Relaxed structures from a DFT study of these cases:
- a 2-atom Ru cluster on α-cristobalite SiO2(101) with 4.9 Si-CH3 per nm²
- a single Ru adatom on α-cristobalite SiO2(101) with 4.9 Si-CH3 per nm²
- a 3-atom Ru cluster on α-cristobalite SiO2(101) with 4.9 Si-CH3 per nm²
- a 4-atom Ru cluster on α-cristobalite SiO2(101) with 4.9 Si-CH3 per nm²
- a 5-atom Ru cluster on α-cristobalite SiO2(101) with 4.9 Si-CH3 per nm²
- a 6-atom Ru cluster on α-cristobalite SiO2(101) with 4.9 Si-CH3 per nm²

They can include metastable forms and reference structures, such as a clean host or a free molecule. Learned potentials proposed many of the starting structures, and made any amorphous part.

A slab (C8H32O56Ru2Si32), relaxed in PBEsol with the first 40 atoms held:
130
Lattice="12.8567 0 0 -2.0524 12.6918 0 0 0 27.8" pbc="T T F"
H 7.08 2.814 2
H 3.353 5.987 2
H -0.375 9.16 2
H 8.755 12.333 2
H 1.73 0.184 2.474
H 10.859 3.357 2.474
H 7.132 6.53 2.474
H 3.405 9.703 2.474
O 5.86 1.102 3.332
O 2.133 4.275 3.332
O 11.262 7.448 3.332
O 7.535 10.621 3.332
Si 6.589 2.542 3.355
Si 2.862 5.715 3.355
Si -0.866 8.888 3.355
Si 8.264 12.061 3.355
Si 2.254 0.294 3.843
O 9.266 0.518 3.774
Si 11.383 3.467 3.843
O 5.539 3.691 3.774
Si 7.656 6.64 3.843
O 1.812 6.864 3.774
Si 3.929 9.813 3.843
O 10.942 10.037 3.774
O 0 2.816 3.898
O 9.129 5.989 3.898
O 5.402 9.162 3.898
O 1.675 12.335 3.898
Si 5.232 0.017 4.345
O 2.383 1.84 4.29
Si 1.505 3.19 4.345
O 11.512 5.013 4.29
Si 10.634 6.363 4.345
O 7.785 8.186 4.29
Si 6.907 9.536 4.345
O 4.058 11.359 4.29
O 7.806 2.577 4.414
O 4.078 5.75 4.414
O 0.351 8.923 4.414
O 9.48 12.096 4.414
Si 9.107 1.718 4.854
O 10.415 2.674 4.882
Si 5.379 4.894 4.855
O 6.689 5.845 4.884
Si 1.651 8.065 4.854
O 2.959 9.021 4.881
Si 10.78 11.238 4.854
O -0.767 12.193 4.881
O 6.947 10.165 5.846
O 5.298 0.611 5.855
O 1.541 3.794 5.86
O 10.672 6.964 5.857
O 8.886 1.128 6.343
O 1.437 7.465 6.339
O 10.556 10.652 6.345
O 5.17 4.32 6.363
O 5.652 8.457 7.346
Si 4.741 0.369 7.353
O 0.207 2.118 7.39
Si 0.983 3.536 7.361
O 9.368 5.294 7.42
Si 10.141 6.716 7.369
Si 6.406 9.89 7.351
O 1.881 11.665 7.425
O 3.733 1.597 7.694
Si 9.528 1.28 7.825
Si 5.83 4.504 7.83
O -0.019 4.727 7.795
Si 2.082 7.637 7.819
O 9.109 7.898 7.773
Si -1.657 10.807 7.826
O 5.366 11.057 7.789
O 10.983 0.57 7.877
O 7.267 3.777 7.912
O 3.546 6.943 7.866
O -0.198 10.104 7.863
O 2.251 9.199 8.233
O 9.701 2.833 8.267
O 5.964 6.038 8.309
O -1.483 12.362 8.27
Si 12.47 0.989 8.404
Si 8.774 4.167 8.431
Si 5.024 7.384 8.402
O 7.61 9.925 8.442
Si 1.287 10.505 8.403
O 5.927 0.405 8.463
O 2.187 3.538 8.464
O 11.347 6.755 8.457
O 8.545 0.548 8.881
Si 3.515 2.703 8.861
O 4.828 3.728 8.901
Si -0.182 5.915 8.909
O 1.104 6.913 8.881
Si 8.933 9.076 8.89
O 10.224 10.072 8.888
Si 5.205 12.244 8.899
C 4.954 8.033 10.119
C 12.401 1.563 10.159
C 8.722 4.7 10.196
H 4.17 8.803 10.18
C 1.206 11.002 10.18
H 11.553 2.255 10.284
H 7.91 5.428 10.35
H 0.456 11.795 10.32
H 4.163 1.04 10.519
C 3.506 1.926 10.543
H 0.455 2.098 10.47
H 9.666 5.162 10.522
H 5.904 8.474 10.454
C -0.326 5.299 10.639
C 8.76 8.433 10.608
H 2.171 11.364 10.564
C 5.045 11.641 10.633
H 11.806 4.481 10.75
H 7.935 7.713 10.708
H 12.247 0.709 10.836
H 2.488 1.613 10.818
H 8.519 3.834 10.846
H 4.677 7.205 10.813
H 0.902 10.134 10.787
H 4.227 10.918 10.763
H 9.691 7.928 10.909
H 5.98 11.149 10.941
H 0.664 4.944 10.982
Ru 4.391 4.137 11.07
H -0.624 6.121 11.309
H 8.584 9.261 11.313
H 4.872 12.491 11.312
H 3.868 2.452 11.535
Ru 3.466 5.451 12.271

A slab (C8H32O56Ru2Si32), relaxed in rev-vdW-DF2 with the first 40 atoms held:
130
Lattice="12.8567 0 0 -2.0524 12.6918 0 0 0 27.8" pbc="T T F"
H 7.08 2.814 2
H 3.353 5.987 2
H -0.375 9.16 2
H 8.755 12.333 2
H 1.73 0.184 2.474
H 10.859 3.357 2.474
H 7.132 6.53 2.474
H 3.405 9.703 2.474
O 5.86 1.102 3.332
O 2.133 4.275 3.332
O 11.262 7.448 3.332
O 7.535 10.621 3.332
Si 6.589 2.542 3.355
Si 2.862 5.715 3.355
Si -0.866 8.888 3.355
Si 8.264 12.061 3.355
Si 2.254 0.294 3.843
O 9.266 0.518 3.774
Si 11.383 3.467 3.843
O 5.539 3.691 3.774
Si 7.656 6.64 3.843
O 1.812 6.864 3.774
Si 3.929 9.813 3.843
O 10.942 10.037 3.774
O 0 2.816 3.898
O 9.129 5.989 3.898
O 5.402 9.162 3.898
O 1.675 12.335 3.898
Si 5.232 0.017 4.345
O 2.383 1.84 4.29
Si 1.505 3.19 4.345
O 11.512 5.013 4.29
Si 10.634 6.363 4.345
O 7.785 8.186 4.29
Si 6.907 9.536 4.345
O 4.058 11.359 4.29
O 7.806 2.577 4.414
O 4.078 5.75 4.414
O 0.351 8.923 4.414
O 9.48 12.096 4.414
Si 9.104 1.715 4.859
O 10.416 2.673 4.892
Si 5.376 4.89 4.863
O 6.69 5.843 4.893
Si 1.649 8.062 4.861
O 2.96 9.021 4.89
Si 10.777 11.236 4.86
O -0.766 12.192 4.891
O 6.95 10.189 5.842
O 5.305 0.618 5.854
O 1.547 3.807 5.859
O 10.676 6.975 5.857
O 8.873 1.11 6.345
O 1.431 7.442 6.341
O 10.542 10.634 6.346
O 5.155 4.303 6.369
O 5.654 8.456 7.306
Si 6.397 9.901 7.342
Si 4.74 0.38 7.352
O 0.227 2.116 7.391
Si 0.983 3.55 7.36
O 9.366 5.29 7.412
Si 10.132 6.722 7.367
O 1.882 11.671 7.433
O 3.725 1.612 7.679
O 10.998 0.55 7.849
Si 9.539 1.263 7.819
Si 5.831 4.488 7.834
O -0.038 4.732 7.788
Si 2.091 7.617 7.818
O 9.087 7.899 7.768
O -0.191 10.074 7.837
Si -1.65 10.787 7.821
O 5.341 11.055 7.795
O 7.268 3.748 7.9
O 3.556 6.916 7.861
O 2.272 9.188 8.211
O 9.72 2.822 8.252
O 5.991 6.034 8.289
O -1.459 12.348 8.254
Si 12.484 0.972 8.391
Si 8.777 4.15 8.42
Si 5.043 7.378 8.375
O 7.597 9.936 8.446
Si 1.293 10.485 8.392
O 5.926 0.428 8.468
O 2.188 3.571 8.472
O 11.334 6.769 8.465
O 8.56 0.534 8.888
Si 3.512 2.713 8.855
O 4.825 3.739 8.929
Si -0.194 5.919 8.912
O 1.108 6.906 8.893
Si 8.921 9.079 8.891
O 10.227 10.064 8.894
Si 5.199 12.251 8.907
C 4.984 8.075 10.081
H 4.145 8.784 10.147
C 12.385 1.526 10.158
C 8.705 4.677 10.192
C 1.179 10.947 10.182
H 11.525 2.2 10.287
H 7.878 5.385 10.347
H 0.403 11.711 10.335
H 5.906 8.606 10.352
H 4.213 1.08 10.539
C 3.468 1.89 10.519
H 0.424 2.065 10.494
H 9.633 5.155 10.532
C -0.346 5.275 10.638
C 8.752 8.423 10.611
H 2.124 11.329 10.592
H 2.474 1.46 10.71
H 11.752 4.487 10.731
H 7.944 7.686 10.702
C 5.035 11.661 10.652
H 12.234 0.657 10.816
H 8.514 3.803 10.834
H 4.81 7.273 10.822
H 0.895 10.054 10.76
H 4.229 10.932 10.79
H 9.692 7.938 10.914
H 0.624 4.869 10.965
H 5.976 11.19 10.974
Ru 4.64 4.208 11.194
H -0.611 6.093 11.326
H 8.553 9.242 11.319
H 4.847 12.519 11.316
H 3.668 2.508 11.455
Ru 4.097 5.454 12.676

A slab (C8H32O56Ru2Si32, net moment 4 μB), relaxed in PBEsol with the first 40 atoms held:
130
Lattice="12.8567 0 0 -2.0524 12.6918 0 0 0 27.8" pbc="T T F"
H 7.08 2.814 2
H 3.353 5.987 2
H -0.375 9.16 2
H 8.755 12.333 2
H 1.73 0.184 2.474
H 10.859 3.357 2.474
H 7.132 6.53 2.474
H 3.405 9.703 2.474
O 5.86 1.102 3.332
O 2.133 4.275 3.332
O 11.262 7.448 3.332
O 7.535 10.621 3.332
Si 6.589 2.542 3.355
Si 2.862 5.715 3.355
Si -0.866 8.888 3.355
Si 8.264 12.061 3.355
Si 2.254 0.294 3.843
O 9.266 0.518 3.774
Si 11.383 3.467 3.843
O 5.539 3.691 3.774
Si 7.656 6.64 3.843
O 1.812 6.864 3.774
Si 3.929 9.813 3.843
O 10.942 10.037 3.774
O 0 2.816 3.898
O 9.129 5.989 3.898
O 5.402 9.162 3.898
O 1.675 12.335 3.898
Si 5.232 0.017 4.345
O 2.383 1.84 4.29
Si 1.505 3.19 4.345
O 11.512 5.013 4.29
Si 10.634 6.363 4.345
O 7.785 8.186 4.29
Si 6.907 9.536 4.345
O 4.058 11.359 4.29
O 7.806 2.577 4.414
O 4.078 5.75 4.414
O 0.351 8.923 4.414
O 9.48 12.096 4.414
Si 9.107 1.721 4.852
O 10.417 2.672 4.883
Si 5.377 4.89 4.86
O 6.686 5.845 4.885
Si 1.651 8.065 4.858
O 2.96 9.02 4.882
Si 10.782 11.239 4.856
O -0.767 12.197 4.882
O 1.519 3.814 5.84
O 10.691 7.003 5.841
O 5.281 0.631 5.856
O 6.945 10.131 5.856
O 8.88 1.135 6.342
O 5.172 4.295 6.363
O 1.441 7.48 6.353
O 10.588 10.654 6.352
O 9.503 5.2 7.299
Si 10.19 6.666 7.347
Si 4.828 0.331 7.38
Si 1.108 3.537 7.379
O 5.739 8.381 7.427
Si 6.455 9.833 7.373
O 0.481 2.058 7.532
O 2.114 11.557 7.453
O 11.107 0.635 7.689
Si 9.611 1.248 7.786
O 7.359 3.775 7.798
Si 5.876 4.412 7.819
O 3.577 6.914 7.824
Si 2.107 7.596 7.829
O 9.106 7.771 7.836
O -0.102 10.133 7.813
Si -1.596 10.762 7.826
O 5.39 10.979 7.812
O 3.735 1.425 7.864
O 0.022 4.63 7.866
O 9.731 2.78 8.306
O 2.441 3.694 8.299
O 2.272 9.128 8.335
O 6.114 0.467 8.408
Si 12.53 0.958 8.421
Si 8.852 4.153 8.37
O 5.942 5.929 8.36
O 11.41 6.717 8.42
Si 5.044 7.297 8.426
O 7.7 9.9 8.414
Si 1.369 10.482 8.429
O -1.477 12.291 8.358
O 8.745 0.382 8.848
Si 3.556 2.673 8.898
O 5.016 3.482 8.895
Si -0.151 5.862 8.923
O 1.164 6.82 8.89
Si 8.986 9.01 8.895
O 10.332 9.928 8.856
Si 5.328 12.191 8.904
C 8.829 4.872 10.064
C 12.223 1.479 10.166
Ru 6.273 2.161 10.219
H 11.437 2.25 10.182
H 7.984 5.571 10.153
C 4.93 7.873 10.173
C 1.24 11.077 10.171
H 0.435 11.824 10.247
H 9.758 5.425 10.277
H 4.128 8.621 10.272
H 2.179 1.504 10.528
H 5.867 8.332 10.524
H 2.17 11.548 10.525
C 3.066 2.155 10.594
C 8.78 8.467 10.645
C 5.103 11.57 10.621
H 11.858 0.618 10.747
H 0.252 1.885 10.674
C -0.343 5.279 10.661
H 4.239 10.896 10.711
H 8.678 4.083 10.823
H 11.707 4.542 10.776
H 4.696 7.024 10.834
H 7.939 7.773 10.781
H 0.996 10.243 10.847
H 6.009 11.015 10.917
H 0.597 4.808 10.992
H 9.694 7.96 10.991
H 3.873 1.609 11.114
H 2.821 3.037 11.207
H -0.547 6.125 11.335
H 8.616 9.344 11.291
H 4.971 12.417 11.323
Ru 6.652 2.724 12.203

A slab (C8H32O56Ru2Si32, net moment 4 μB), relaxed in rev-vdW-DF2 with the first 40 atoms held:
130
Lattice="12.8567 0 0 -2.0524 12.6918 0 0 0 27.8" pbc="T T F"
H 7.08 2.814 2
H 3.353 5.987 2
H -0.375 9.16 2
H 8.755 12.333 2
H 1.73 0.184 2.474
H 10.859 3.357 2.474
H 7.132 6.53 2.474
H 3.405 9.703 2.474
O 5.86 1.102 3.332
O 2.133 4.275 3.332
O 11.262 7.448 3.332
O 7.535 10.621 3.332
Si 6.589 2.542 3.355
Si 2.862 5.715 3.355
Si -0.866 8.888 3.355
Si 8.264 12.061 3.355
Si 2.254 0.294 3.843
O 9.266 0.518 3.774
Si 11.383 3.467 3.843
O 5.539 3.691 3.774
Si 7.656 6.64 3.843
O 1.812 6.864 3.774
Si 3.929 9.813 3.843
O 10.942 10.037 3.774
O 0 2.816 3.898
O 9.129 5.989 3.898
O 5.402 9.162 3.898
O 1.675 12.335 3.898
Si 5.232 0.017 4.345
O 2.383 1.84 4.29
Si 1.505 3.19 4.345
O 11.512 5.013 4.29
Si 10.634 6.363 4.345
O 7.785 8.186 4.29
Si 6.907 9.536 4.345
O 4.058 11.359 4.29
O 7.806 2.577 4.414
O 4.078 5.75 4.414
O 0.351 8.923 4.414
O 9.48 12.096 4.414
Si 9.104 1.717 4.857
O 10.418 2.671 4.892
Si 5.376 4.887 4.867
O 6.687 5.845 4.894
Si 1.649 8.062 4.862
O 2.961 9.019 4.891
Si 10.78 11.235 4.862
O -0.766 12.196 4.891
O 1.523 3.823 5.84
O 10.692 7.019 5.839
O 5.291 0.64 5.856
O 6.948 10.141 5.857
O 8.862 1.116 6.342
O 5.167 4.276 6.367
O 1.428 7.457 6.351
O 10.572 10.635 6.353
O 9.447 5.239 7.283
Si 10.155 6.701 7.339
Si 4.792 0.359 7.374
Si 1.059 3.566 7.37
O 5.693 8.415 7.427
Si 6.426 9.863 7.369
O 2.039 11.596 7.435
O 0.401 2.093 7.512
O 11.072 0.587 7.716
Si 9.59 1.249 7.789
O 3.708 1.491 7.806
O 7.341 3.743 7.846
Si 5.865 4.412 7.83
O -0.022 4.686 7.818
O 3.563 6.886 7.834
Si 2.1 7.593 7.826
O 9.076 7.824 7.808
O -0.125 10.097 7.824
Si -1.608 10.763 7.827
O 5.365 11.027 7.779
O 9.755 2.8 8.257
O 2.365 3.713 8.339
O 5.971 5.949 8.323
O 2.293 9.142 8.284
O -1.455 12.31 8.313
O 6.041 0.469 8.447
Si 12.51 0.953 8.41
Si 8.851 4.16 8.361
O 11.36 6.747 8.439
Si 5.037 7.296 8.42
O 7.654 9.931 8.439
Si 1.356 10.478 8.411
O 8.678 0.449 8.87
Si 3.521 2.704 8.884
O 4.967 3.537 8.922
Si -0.185 5.891 8.915
O 1.13 6.859 8.898
Si 8.953 9.042 8.9
O 10.294 9.976 8.876
Si 5.28 12.215 8.902
C 8.879 4.874 10.066
C 12.214 1.447 10.173
H 11.409 2.195 10.215
H 7.966 5.465 10.236
H 9.744 5.537 10.207
C 4.914 7.833 10.187
C 1.237 11.036 10.174
H 4.08 8.538 10.313
H 0.417 11.76 10.284
Ru 6.295 2.312 10.423
H 2.199 1.424 10.48
H 5.829 8.322 10.547
H 2.159 11.512 10.534
C 3.067 2.094 10.566
C -0.354 5.253 10.642
C 8.761 8.462 10.646
C 5.098 11.542 10.612
H 11.878 0.566 10.742
H 0.235 1.865 10.68
H 11.716 4.494 10.739
H 4.264 10.833 10.693
H 8.896 4.085 10.831
H 4.722 6.956 10.823
H 7.947 7.737 10.769
H 1.018 10.177 10.826
H 6.026 11.012 10.88
H 0.6 4.8 10.953
H 9.692 7.986 10.987
H 3.885 1.537 11.051
H 2.809 2.933 11.229
H -0.578 6.072 11.342
H 8.563 9.321 11.304
H 4.946 12.353 11.342
Ru 6.565 2.922 12.419

A slab (C8H32O56Ru3Si32, net moment 2 μB), relaxed in r2SCAN+rVV10 with the first 40 atoms held:
131
Lattice="12.8567 0 0 -2.0524 12.6918 0 0 0 27.8" pbc="T T F"
H 7.08 2.814 2
H 3.353 5.987 2
H -0.375 9.16 2
H 8.755 12.333 2
H 1.73 0.184 2.474
H 10.859 3.357 2.474
H 7.132 6.53 2.474
H 3.405 9.703 2.474
O 5.86 1.102 3.332
O 2.133 4.275 3.332
O 11.262 7.448 3.332
O 7.535 10.621 3.332
Si 6.589 2.542 3.355
Si 2.862 5.715 3.355
Si -0.866 8.888 3.355
Si 8.264 12.061 3.355
Si 2.254 0.294 3.843
O 9.266 0.518 3.774
Si 11.383 3.467 3.843
O 5.539 3.691 3.774
Si 7.656 6.64 3.843
O 1.812 6.864 3.774
Si 3.929 9.813 3.843
O 10.942 10.037 3.774
O 0 2.816 3.898
O 9.129 5.989 3.898
O 5.402 9.162 3.898
O 1.675 12.335 3.898
Si 5.232 0.017 4.345
O 2.383 1.84 4.29
Si 1.505 3.19 4.345
O 11.512 5.013 4.29
Si 10.634 6.363 4.345
O 7.785 8.186 4.29
Si 6.907 9.536 4.345
O 4.058 11.359 4.29
O 7.806 2.577 4.414
O 4.078 5.75 4.414
O 0.351 8.923 4.414
O 9.48 12.096 4.414
Si 9.103 1.721 4.842
Si 5.373 4.892 4.844
Si 1.647 8.064 4.848
Si 10.777 11.24 4.84
O 10.408 2.673 4.863
O 6.682 5.839 4.864
O 2.951 9.018 4.863
O -0.775 12.192 4.862
O 5.295 0.617 5.839
O 1.56 3.804 5.836
O 10.661 6.979 5.837
O 6.959 10.21 5.815
O 8.892 1.145 6.33
O 5.149 4.311 6.337
O 1.453 7.473 6.344
O 10.565 10.652 6.323
Si 4.754 0.439 7.344
Si 1.036 3.609 7.345
Si 10.146 6.77 7.349
O 5.667 8.497 7.25
Si 6.41 9.93 7.305
O 0.243 2.212 7.459
O 9.41 5.339 7.465
O 1.863 11.759 7.463
O 3.8 1.699 7.664
O 0.057 4.844 7.695
O 9.12 7.946 7.743
O 11.012 0.646 7.825
Si 9.54 1.306 7.799
O 7.275 3.816 7.82
Si 5.824 4.515 7.785
Si 2.118 7.695 7.8
O -0.193 10.153 7.843
Si -1.653 10.842 7.791
O 5.371 11.08 7.761
O 3.575 7.02 7.866
O 9.678 2.858 8.243
O 5.986 6.069 8.178
O 2.247 9.262 8.16
O -1.478 12.402 8.187
Si 5.087 7.425 8.329
O 5.967 0.453 8.412
Si 12.491 1.026 8.382
O 2.26 3.656 8.402
Si 8.755 4.186 8.393
O 11.392 6.858 8.379
O 7.616 9.96 8.385
Si 1.286 10.557 8.379
O 8.58 0.543 8.845
Si 3.548 2.78 8.847
Si -0.191 5.965 8.836
Si 8.935 9.129 8.845
O 10.222 10.121 8.848
O 4.87 3.782 8.91
O 1.115 6.984 8.901
Si 5.218 12.275 8.857
C 5.201 8.162 10.012
H 5.943 8.961 10.055
C 12.401 1.49 10.163
C 8.588 4.693 10.162
C 1.212 10.966 10.178
H 2.603 1.086 10.297
H 11.582 2.192 10.327
H 7.739 5.381 10.261
H 4.222 8.571 10.298
C 3.313 1.904 10.444
H 11.52 4.486 10.37
H 0.329 11.565 10.406
H 0.46 1.953 10.532
C -0.501 5.185 10.468
C 8.76 8.462 10.549
H 2.09 11.505 10.533
H 9.467 5.195 10.567
H 7.95 7.736 10.628
C 5.018 11.673 10.584
H 4.242 10.913 10.678
H 12.203 0.602 10.767
H 4.259 1.471 10.78
H 8.383 3.817 10.783
H 0.378 4.631 10.805
H 5.434 7.407 10.771
H 9.69 7.971 10.846
H 1.135 10.035 10.755
H 5.953 11.242 10.946
Ru 5.025 4.775 10.994
Ru 2.049 7.292 10.987
H 2.949 2.56 11.235
H -0.742 5.914 11.245
H 4.762 12.509 11.239
H 8.565 9.264 11.264
Ru 3.174 5.607 11.532

A slab (C8H32O56Ru3Si32, net moment 6 μB), relaxed in r2SCAN+rVV10 with the first 40 atoms held:
131
Lattice="12.8567 0 0 -2.0524 12.6918 0 0 0 27.8" pbc="T T F"
H 7.08 2.814 2
H 3.353 5.987 2
H -0.375 9.16 2
H 8.755 12.333 2
H 1.73 0.184 2.474
H 10.859 3.357 2.474
H 7.132 6.53 2.474
H 3.405 9.703 2.474
O 5.86 1.102 3.332
O 2.133 4.275 3.332
O 11.262 7.448 3.332
O 7.535 10.621 3.332
Si 6.589 2.542 3.355
Si 2.862 5.715 3.355
Si -0.866 8.888 3.355
Si 8.264 12.061 3.355
Si 2.254 0.294 3.843
O 9.266 0.518 3.774
Si 11.383 3.467 3.843
O 5.539 3.691 3.774
Si 7.656 6.64 3.843
O 1.812 6.864 3.774
Si 3.929 9.813 3.843
O 10.942 10.037 3.774
O 0 2.816 3.898
O 9.129 5.989 3.898
O 5.402 9.162 3.898
O 1.675 12.335 3.898
Si 5.232 0.017 4.345
O 2.383 1.84 4.29
Si 1.505 3.19 4.345
O 11.512 5.013 4.29
Si 10.634 6.363 4.345
O 7.785 8.186 4.29
Si 6.907 9.536 4.345
O 4.058 11.359 4.29
O 7.806 2.577 4.414
O 4.078 5.75 4.414
O 0.351 8.923 4.414
O 9.48 12.096 4.414
Si 9.103 1.719 4.841
Si 5.376 4.893 4.843
Si 1.648 8.066 4.843
Si 10.777 11.238 4.843
O 10.409 2.672 4.867
O 6.682 5.844 4.867
O 2.953 9.019 4.865
O -0.774 12.192 4.866
O 5.286 0.631 5.84
O 1.54 3.804 5.843
O 10.686 6.996 5.836
O 6.942 10.156 5.84
O 8.884 1.122 6.321
O 5.177 4.295 6.332
O 1.436 7.462 6.32
O 10.562 10.64 6.322
Si 4.748 0.353 7.334
Si 1.002 3.535 7.339
O 9.404 5.275 7.307
Si 10.148 6.711 7.33
Si 6.41 9.886 7.342
O 0.261 2.104 7.378
O 5.651 8.463 7.361
O 1.935 11.626 7.363
O 3.703 1.526 7.729
O 11 0.583 7.813
Si 9.539 1.269 7.788
Si 5.834 4.471 7.795
O -0.024 4.698 7.773
O 3.546 6.932 7.826
Si 2.085 7.617 7.791
O 9.101 7.855 7.775
O -0.179 10.109 7.816
Si -1.645 10.784 7.793
O 5.387 11.059 7.776
O 7.291 3.785 7.856
O 9.709 2.825 8.211
O 5.959 6.015 8.232
O 2.241 9.171 8.215
O -1.494 12.336 8.232
Si 8.802 4.164 8.318
Si 1.309 10.495 8.346
O 5.947 0.402 8.418
Si 12.484 0.971 8.354
O 2.228 3.573 8.403
O 11.345 6.725 8.419
Si 5.026 7.349 8.365
O 7.631 9.911 8.406
O 8.565 0.541 8.843
Si 3.526 2.704 8.822
O 4.852 3.676 8.834
O 1.106 6.877 8.836
O 10.246 10.024 8.837
Si -0.183 5.896 8.865
Si 8.94 9.06 8.859
Si 5.218 12.252 8.869
C 12.382 1.537 10.107
C 8.791 4.798 10.054
H 8.021 5.592 10.09
C 4.937 7.938 10.103
C 1.226 11.061 10.098
H 11.53 2.209 10.227
H 4.084 8.61 10.22
H 0.467 11.84 10.202
H 0.415 2.075 10.437
H 9.742 5.223 10.373
H 5.832 8.479 10.413
C 3.403 2.068 10.549
H 2.172 11.465 10.457
C -0.325 5.263 10.587
C 8.761 8.444 10.584
C 5.052 11.637 10.592
H 2.468 1.525 10.711
H 8.517 3.966 10.726
H 11.793 4.469 10.69
H 7.912 7.769 10.713
H 0.944 10.23 10.748
H 4.273 10.883 10.699
H 12.23 0.685 10.773
H 4.216 1.366 10.759
H 4.81 7.093 10.788
H 0.642 4.866 10.905
H 9.666 7.91 10.883
H 5.994 11.188 10.915
Ru 5.048 3.932 11.173
H -0.589 6.07 11.274
H 8.629 9.28 11.273
H 4.829 12.464 11.271
H 3.375 2.837 11.383
Ru 7.001 5.074 12.013
Ru 5.263 4.729 13.352

A slab (C8H32O56Ru3Si32, net moment 6 μB), relaxed in r2SCAN+rVV10 with the first 40 atoms held:
131
Lattice="12.8567 0 0 -2.0524 12.6918 0 0 0 27.8" pbc="T T F"
H 7.08 2.814 2
H 3.353 5.987 2
H -0.375 9.16 2
H 8.755 12.333 2
H 1.73 0.184 2.474
H 10.859 3.357 2.474
H 7.132 6.53 2.474
H 3.405 9.703 2.474
O 5.86 1.102 3.332
O 2.133 4.275 3.332
O 11.262 7.448 3.332
O 7.535 10.621 3.332
Si 6.589 2.542 3.355
Si 2.862 5.715 3.355
Si -0.866 8.888 3.355
Si 8.264 12.061 3.355
Si 2.254 0.294 3.843
O 9.266 0.518 3.774
Si 11.383 3.467 3.843
O 5.539 3.691 3.774
Si 7.656 6.64 3.843
O 1.812 6.864 3.774
Si 3.929 9.813 3.843
O 10.942 10.037 3.774
O 0 2.816 3.898
O 9.129 5.989 3.898
O 5.402 9.162 3.898
O 1.675 12.335 3.898
Si 5.232 0.017 4.345
O 2.383 1.84 4.29
Si 1.505 3.19 4.345
O 11.512 5.013 4.29
Si 10.634 6.363 4.345
O 7.785 8.186 4.29
Si 6.907 9.536 4.345
O 4.058 11.359 4.29
O 7.806 2.577 4.414
O 4.078 5.75 4.414
O 0.351 8.923 4.414
O 9.48 12.096 4.414
Si 9.103 1.719 4.839
Si 5.375 4.892 4.848
Si 1.648 8.066 4.842
Si 10.778 11.239 4.843
O 10.408 2.672 4.865
O 6.681 5.844 4.867
O 2.953 9.019 4.864
O -0.775 12.194 4.864
O 5.28 0.634 5.84
O 1.524 3.819 5.831
O 10.691 7.008 5.829
O 6.94 10.146 5.843
O 8.883 1.117 6.315
O 5.181 4.304 6.345
O 1.444 7.466 6.323
O 10.576 10.645 6.326
Si 4.769 0.361 7.345
Si 1.027 3.558 7.34
O 9.427 5.275 7.29
Si 10.156 6.717 7.321
Si 6.417 9.884 7.348
O 0.327 2.11 7.427
O 5.675 8.45 7.391
O 1.961 11.63 7.383
O 11.034 0.602 7.762
Si 9.559 1.259 7.772
O 3.722 1.525 7.758
O 7.316 3.799 7.844
Si 5.848 4.457 7.809
O -0.02 4.699 7.785
O 3.556 6.937 7.83
Si 2.094 7.621 7.793
O 9.104 7.854 7.77
O -0.159 10.118 7.823
Si -1.628 10.785 7.797
O 5.386 11.049 7.772
O 9.72 2.817 8.191
O 2.253 9.171 8.223
O -1.483 12.334 8.247
O 2.3 3.653 8.338
Si 8.829 4.165 8.307
O 5.958 5.995 8.275
O 5.987 0.418 8.408
Si 12.499 0.973 8.361
O 11.358 6.743 8.405
Si 5.035 7.336 8.38
O 7.648 9.922 8.399
Si 1.328 10.501 8.361
O 8.614 0.502 8.83
Si 3.531 2.724 8.826
O 1.119 6.876 8.839
O 10.263 10.015 8.835
O 4.898 3.64 8.864
Si -0.181 5.907 8.863
Si 8.95 9.062 8.853
Si 5.244 12.246 8.871
C 12.33 1.51 10.117
C 8.908 4.796 10.051
C 4.943 7.902 10.13
C 1.249 11.059 10.119
H 11.546 2.265 10.195
H 9.513 5.696 10.17
H 4.122 8.613 10.247
H 0.368 11.686 10.267
H 2.554 1.222 10.44
H 7.89 5.031 10.42
H 2.126 11.634 10.423
H 0.39 1.933 10.53
C 3.181 2.114 10.529
H 5.858 8.395 10.461
C -0.354 5.285 10.586
C 8.755 8.439 10.574
C 5.066 11.615 10.584
H 12.035 0.663 10.741
H 9.385 4.013 10.674
H 11.703 4.553 10.689
H 7.986 7.67 10.655
H 4.244 10.906 10.689
H 4.755 7.055 10.793
H 1.158 10.2 10.786
H 0.579 4.811 10.9
H 9.698 8.014 10.926
H 5.988 11.117 10.893
Ru 5.603 2.69 10.963
H 2.624 2.858 11.101
H 3.997 1.727 11.245
H 8.491 9.256 11.249
H -0.554 6.108 11.276
H 4.89 12.457 11.262
Ru 7.713 3.423 11.922
Ru 6.391 2.061 13.07
